Relaxed structures from a DFT study of the reaction O-AlEt2* + H2O → O-AlEt(OH)* + C2H6 (co-reactant's ligand exchange; following O-H* + AlEt3 → O-AlEt2* + C2H6; the grafted Al is bonded to one O and one OH of the surface) on hydroxylated α-Al2O3(0001), with 15.3 bridging OH per nm²

They can include metastable forms and reference structures, such as a clean host or a free molecule. Learned potentials proposed many of the starting structures, and made any amorphous part.

A slab (Al50C2H26O85), relaxed in r2SCAN+rVV10 with the first 35 atoms held:
163
Lattice="12.5758 0 0 -6.2879 10.891 0 0 0 25" pbc="T T F"
Al 0.001 0 6
Al 8.085 1.556 6
Al 3.594 3.112 6
Al -0.897 4.668 6
Al 7.187 6.224 6
Al 2.696 7.78 6
Al -1.796 9.335 6
O 11.002 0.59 6.137
O 1.299 1.069 6.137
O 3.871 1.453 6.137
O 6.511 2.146 6.137
O 9.383 2.625 6.137
O -0.621 3.009 6.137
O 2.019 3.702 6.137
O 4.892 4.181 6.137
O 7.464 4.565 6.137
O -2.472 5.258 6.137
O 0.401 5.737 6.137
O 2.972 6.121 6.137
O 5.612 6.814 6.137
O -4.091 7.293 6.137
O -1.519 7.677 6.137
O 1.121 8.369 6.137
O 3.994 8.848 6.137
O 6.565 9.233 6.137
O -3.37 9.925 6.137
O -0.498 10.404 6.137
O 2.074 10.788 6.137
Al 5.39 1.038 7.002
Al 0.899 2.594 7.002
Al 8.984 4.149 7.002
Al 4.492 5.705 7.002
Al 0.001 7.261 7.002
Al -4.49 8.817 7.002
Al 3.594 10.373 7.002
Al 2.695 0.519 7.283
Al 10.78 2.073 7.28
Al 6.29 3.631 7.281
Al 1.797 5.188 7.281
Al -2.695 6.743 7.278
Al 5.39 8.299 7.282
Al 0.9 9.854 7.28
O 4.275 0.068 8.283
O 6.788 0.557 8.277
O 9.598 0.931 8.277
O -0.213 1.621 8.277
O 2.298 2.122 8.288
O 5.108 2.491 8.285
O 7.868 3.175 8.281
O 10.378 3.67 8.271
O 0.62 4.047 8.284
O 3.38 4.729 8.284
O 5.89 5.222 8.281
O 8.697 5.599 8.277
O -1.119 6.289 8.272
O 1.4 6.783 8.278
O 4.207 7.152 8.28
O 6.971 7.845 8.279
O -3.093 8.34 8.276
O -0.285 8.713 8.28
O 2.476 9.399 8.279
O 4.994 9.893 8.276
O -4.773 10.27 8.279
Al -0.908 4.665 9.142
Al 7.189 6.223 9.149
Al 0.002 0.001 9.151
Al 8.088 1.549 9.151
Al 3.6 3.112 9.156
Al 2.697 7.78 9.162
Al -1.8 9.335 9.154
Al 5.39 1.032 9.613
Al 0.899 2.599 9.619
Al 8.977 4.144 9.611
Al 4.494 5.705 9.611
Al -0.011 7.274 9.6
Al -4.492 8.818 9.612
Al 3.593 10.365 9.613
O -0.636 3.228 10.439
O 0.187 5.643 10.439
O 8.362 0.113 10.461
O 11.189 0.475 10.462
O 1.119 0.97 10.47
O 3.866 1.678 10.466
O 6.7 2.026 10.463
O 9.195 2.514 10.464
O 2.224 3.616 10.499
O 4.703 4.081 10.498
O 7.461 4.785 10.466
O -2.295 5.14 10.463
O 2.972 6.32 10.464
O 5.804 6.7 10.459
O 8.302 7.185 10.463
O -1.525 7.9 10.459
O 1.305 8.236 10.474
O 3.802 8.734 10.458
O 6.568 9.46 10.459
O -3.185 9.812 10.469
O -0.68 10.294 10.468
Al 1.726 5.226 11.328
Al 2.699 0.51 11.4
Al 10.781 2.068 11.383
Al 6.308 3.615 11.379
Al -2.69 6.735 11.388
Al 5.392 8.306 11.375
Al 0.91 9.837 11.386
Al 12.558 0.025 11.725
Al 8.067 1.562 11.725
Al 3.583 3.107 11.735
Al -0.925 4.671 11.716
Al 7.167 6.251 11.717
Al -1.809 9.346 11.726
Al 2.664 7.753 11.758
O 5.141 2.625 12.547
O 0.637 4.194 12.493
O 4.259 7.338 12.531
O 6.946 0.428 12.613
O 9.609 1.092 12.562
O -0.421 1.548 12.618
O 2.449 2.007 12.614
H 0.322 2.176 12.634
O 7.666 3.093 12.624
O -2.046 3.548 12.606
O 6.03 5.11 12.61
O 8.701 5.763 12.567
O -1.317 6.195 12.617
O 6.771 7.77 12.619
O -2.937 8.215 12.61
H 7.527 8.38 12.649
O -0.264 8.854 12.562
O 2.274 9.303 12.62
O 5.139 9.788 12.6
H 3.04 9.902 12.637
O -4.766 10.438 12.57
O -2.215 10.867 12.628
H 4.826 0.591 12.65
H 8.426 3.7 12.65
H 4.257 5.079 12.689
O 1.699 6.549 12.687
H -0.56 6.803 12.664
O 3.385 4.625 12.83
H 7.344 0.137 13.437
H -1.663 3.276 13.444
H 6.414 4.828 13.445
H 4.449 7.529 13.45
H -2.551 7.934 13.442
H 5.497 9.5 13.443
H 9.793 1.322 13.472
H 2.764 1.763 13.486
H 5.337 2.794 13.467
H 0.707 4.299 13.468
H 8.87 6.017 13.474
H -0.081 9.085 13.473
H -4.6 10.672 13.483
Al 2.504 5.729 14.033
O 1.414 4.647 14.893
H 3.277 8.756 14.905
H 4.709 6.62 15.115
C 3.641 6.64 15.381
H 1.087 4.869 15.762
C 3.236 8.076 15.761
H 2.202 8.112 16.119
H 3.588 6.014 16.282
H 3.863 8.497 16.553

A slab (Al50C2H26O85), relaxed in r2SCAN+rVV10 with the first 35 atoms held:
163
Lattice="12.5758 0 0 -6.2879 10.891 0 0 0 25" pbc="T T F"
Al 0.001 0 6
Al 8.085 1.556 6
Al 3.594 3.112 6
Al -0.897 4.668 6
Al 7.187 6.224 6
Al 2.696 7.78 6
Al -1.796 9.335 6
O 11.002 0.59 6.137
O 1.299 1.069 6.137
O 3.871 1.453 6.137
O 6.511 2.146 6.137
O 9.383 2.625 6.137
O -0.621 3.009 6.137
O 2.019 3.702 6.137
O 4.892 4.181 6.137
O 7.464 4.565 6.137
O -2.472 5.258 6.137
O 0.401 5.737 6.137
O 2.972 6.121 6.137
O 5.612 6.814 6.137
O -4.091 7.293 6.137
O -1.519 7.677 6.137
O 1.121 8.369 6.137
O 3.994 8.848 6.137
O 6.565 9.233 6.137
O -3.37 9.925 6.137
O -0.498 10.404 6.137
O 2.074 10.788 6.137
Al 5.39 1.038 7.002
Al 0.899 2.594 7.002
Al 8.984 4.149 7.002
Al 4.492 5.705 7.002
Al 0.001 7.261 7.002
Al -4.49 8.817 7.002
Al 3.594 10.373 7.002
Al 2.695 0.518 7.283
Al 10.78 2.072 7.28
Al 6.29 3.631 7.28
Al 1.798 5.189 7.28
Al -2.696 6.743 7.278
Al 5.39 8.299 7.282
Al 0.901 9.854 7.28
O 4.275 0.068 8.284
O 6.788 0.558 8.278
O 9.599 0.932 8.277
O -0.212 1.622 8.28
O 2.298 2.123 8.29
O 5.109 2.49 8.285
O 7.868 3.174 8.281
O 10.379 3.669 8.273
O 0.62 4.047 8.285
O 3.379 4.727 8.283
O 5.89 5.221 8.28
O 8.697 5.598 8.277
O -1.12 6.29 8.272
O 1.399 6.784 8.277
O 4.207 7.152 8.277
O 6.972 7.846 8.277
O -3.092 8.34 8.276
O -0.286 8.713 8.28
O 2.476 9.399 8.278
O 4.994 9.894 8.276
O -4.773 10.271 8.279
Al -0.907 4.666 9.136
Al 7.188 6.224 9.149
Al 8.089 1.548 9.152
Al 3.603 3.112 9.154
Al 2.699 7.781 9.162
Al -1.8 9.335 9.153
Al -6.287 10.89 9.154
Al 5.392 1.031 9.614
Al 0.899 2.596 9.616
Al 8.974 4.144 9.611
Al 4.497 5.708 9.611
Al -0.01 7.276 9.6
Al -4.494 8.817 9.613
Al 3.594 10.365 9.615
O -0.629 3.231 10.449
O 0.187 5.641 10.439
O 8.362 0.115 10.462
O 11.191 0.477 10.463
O 1.119 0.971 10.472
O 3.866 1.678 10.465
O 6.698 2.027 10.465
O 9.196 2.515 10.465
O 2.214 3.614 10.509
O 4.697 4.081 10.498
O 7.459 4.784 10.466
O -2.296 5.14 10.462
O 2.969 6.319 10.451
O 5.808 6.703 10.451
O 8.305 7.184 10.46
O -1.525 7.897 10.46
O 1.306 8.236 10.474
O 3.801 8.735 10.455
O 6.567 9.461 10.461
O -3.184 9.81 10.469
O -0.679 10.293 10.469
Al 1.737 5.235 11.313
Al 2.7 0.507 11.393
Al 10.78 2.065 11.385
Al 6.305 3.618 11.386
Al -2.694 6.735 11.388
Al 5.389 8.305 11.392
Al 0.914 9.836 11.388
Al 12.558 0.02 11.731
Al 8.066 1.565 11.727
Al 3.58 3.105 11.734
Al -0.931 4.672 11.703
Al 7.162 6.252 11.715
Al -1.807 9.345 11.725
Al 2.675 7.758 11.762
O 0.638 4.2 12.521
O 4.26 7.351 12.514
O 6.944 0.429 12.613
H 4.836 0.584 12.646
O 9.609 1.099 12.564
O -0.419 1.548 12.623
O 2.458 1.997 12.623
H 0.329 2.169 12.636
O 5.135 2.628 12.552
O 7.661 3.094 12.626
O -2.042 3.551 12.606
O 6.013 5.116 12.597
O 8.698 5.762 12.566
O -1.31 6.192 12.618
H -0.563 6.813 12.65
O 6.778 7.771 12.615
O -2.934 8.213 12.61
H 7.533 8.381 12.643
O -0.264 8.85 12.562
O 2.268 9.301 12.627
O 5.134 9.795 12.597
O -4.76 10.437 12.568
O -2.211 10.867 12.627
H 8.413 3.709 12.657
H 4.232 5.076 12.707
O 1.691 6.549 12.673
H 3.044 9.886 12.658
O 3.357 4.618 12.829
H 7.345 0.134 13.434
H -1.663 3.269 13.442
H 0.641 4.471 13.448
H -2.551 7.934 13.445
H 5.442 9.476 13.448
H 9.791 1.322 13.476
H 2.833 1.708 13.458
H 5.336 2.805 13.47
H 6.344 4.883 13.468
H 8.854 6.024 13.473
H 4.403 7.352 13.472
H -0.075 9.073 13.473
H -4.599 10.662 13.483
Al 2.459 5.717 14.028
H 1.258 2.723 14.856
O 3.739 6.522 14.91
H 0.177 4.982 15.169
C 1.252 4.848 15.36
C 1.532 3.373 15.691
H 2.595 3.203 15.892
H 3.65 6.659 15.851
H 1.417 5.447 16.268
H 0.981 3.022 16.569

A slab (Al50C2H26O85), relaxed in r2SCAN+rVV10 with the first 35 atoms held:
163
Lattice="12.5758 0 0 -6.2879 10.891 0 0 0 25" pbc="T T F"
Al 0.001 0 6
Al 8.085 1.556 6
Al 3.594 3.112 6
Al -0.897 4.668 6
Al 7.187 6.224 6
Al 2.696 7.78 6
Al -1.796 9.335 6
O 11.002 0.59 6.137
O 1.299 1.069 6.137
O 3.871 1.453 6.137
O 6.511 2.146 6.137
O 9.383 2.625 6.137
O -0.621 3.009 6.137
O 2.019 3.702 6.137
O 4.892 4.181 6.137
O 7.464 4.565 6.137
O -2.472 5.258 6.137
O 0.401 5.737 6.137
O 2.972 6.121 6.137
O 5.612 6.814 6.137
O -4.091 7.293 6.137
O -1.519 7.677 6.137
O 1.121 8.369 6.137
O 3.994 8.848 6.137
O 6.565 9.233 6.137
O -3.37 9.925 6.137
O -0.498 10.404 6.137
O 2.074 10.788 6.137
Al 5.39 1.038 7.002
Al 0.899 2.594 7.002
Al 8.984 4.149 7.002
Al 4.492 5.705 7.002
Al 0.001 7.261 7.002
Al -4.49 8.817 7.002
Al 3.594 10.373 7.002
Al 2.695 0.519 7.283
Al 10.78 2.073 7.28
Al 6.29 3.63 7.28
Al 1.798 5.188 7.281
Al -2.695 6.743 7.279
Al 5.39 8.299 7.282
Al 0.9 9.854 7.28
O 4.275 0.068 8.283
O 6.788 0.558 8.277
O 9.599 0.931 8.277
O -0.212 1.621 8.277
O 2.298 2.122 8.288
O 5.108 2.491 8.285
O 7.868 3.175 8.281
O 10.378 3.67 8.271
O 0.62 4.047 8.284
O 3.38 4.729 8.284
O 5.889 5.222 8.281
O 8.697 5.599 8.277
O -1.119 6.29 8.272
O 1.4 6.783 8.277
O 4.208 7.153 8.28
O 6.971 7.845 8.278
O -3.093 8.34 8.277
O -0.285 8.713 8.279
O 2.477 9.399 8.279
O 4.994 9.893 8.276
O -4.773 10.271 8.279
Al -0.907 4.665 9.142
Al 7.189 6.223 9.149
Al 0.002 0.001 9.15
Al 8.088 1.55 9.151
Al 3.6 3.112 9.155
Al 2.697 7.78 9.16
Al -1.798 9.334 9.154
Al 5.39 1.031 9.613
Al 0.898 2.599 9.618
Al 8.978 4.145 9.611
Al 4.494 5.706 9.61
Al -0.01 7.273 9.601
Al -4.491 8.817 9.611
Al 3.593 10.367 9.613
O -0.635 3.228 10.44
O 0.19 5.642 10.44
O 8.361 0.114 10.462
O 11.19 0.476 10.462
O 1.12 0.971 10.47
O 3.867 1.678 10.466
O 6.699 2.027 10.463
O 9.195 2.515 10.465
O 2.223 3.614 10.501
O 4.701 4.082 10.498
O 7.46 4.785 10.465
O -2.294 5.14 10.462
O 2.972 6.321 10.463
O 5.805 6.701 10.458
O 8.302 7.185 10.463
O -1.525 7.9 10.457
O 1.306 8.238 10.472
O 3.803 8.735 10.457
O 6.568 9.461 10.459
O -3.185 9.812 10.47
O -0.68 10.294 10.469
Al 1.73 5.226 11.332
Al 2.7 0.509 11.393
Al 10.781 2.068 11.385
Al 6.306 3.617 11.379
Al -2.688 6.734 11.387
Al 5.392 8.307 11.374
Al 0.91 9.838 11.388
Al 12.558 0.024 11.725
Al 8.067 1.564 11.725
Al 3.58 3.108 11.735
Al -0.923 4.671 11.717
Al 7.167 6.251 11.718
Al -1.81 9.345 11.727
Al 2.665 7.759 11.754
O 5.138 2.629 12.549
O 0.64 4.191 12.495
O 4.257 7.338 12.529
O 6.944 0.431 12.611
H 4.835 0.584 12.644
O 9.608 1.093 12.563
O -0.42 1.547 12.62
O 2.458 2.001 12.626
H 0.321 2.176 12.635
O 7.664 3.094 12.624
O -2.046 3.549 12.604
H 8.423 3.703 12.65
O 6.029 5.111 12.608
O 8.701 5.762 12.566
O -1.319 6.195 12.613
O 6.77 7.77 12.619
O -2.937 8.214 12.61
O -0.264 8.855 12.559
O 2.274 9.305 12.622
O 5.14 9.788 12.6
H 3.039 9.905 12.641
O -4.764 10.438 12.568
O -2.212 10.869 12.627
H 4.236 5.087 12.691
O 1.692 6.56 12.681
H -0.56 6.798 12.671
H 7.527 8.379 12.65
O 3.366 4.629 12.827
H 7.336 0.138 13.438
H -1.671 3.289 13.449
H 6.411 4.832 13.445
H 4.454 7.527 13.446
H -2.551 7.93 13.442
H 5.497 9.498 13.442
H 9.789 1.328 13.473
H 2.834 1.71 13.46
H 5.343 2.8 13.467
H 0.708 4.293 13.469
H 8.876 6.008 13.473
H -0.073 9.061 13.474
H -4.604 10.678 13.48
Al 2.483 5.752 14.034
O 1.254 4.848 14.903
H 3.363 8.704 14.956
H 4.76 6.535 15.066
C 3.703 6.57 15.366
H 1.43 4.465 15.76
C 3.335 8.002 15.795
H 2.313 8.044 16.184
H 3.661 5.926 16.256
H 3.992 8.394 16.578
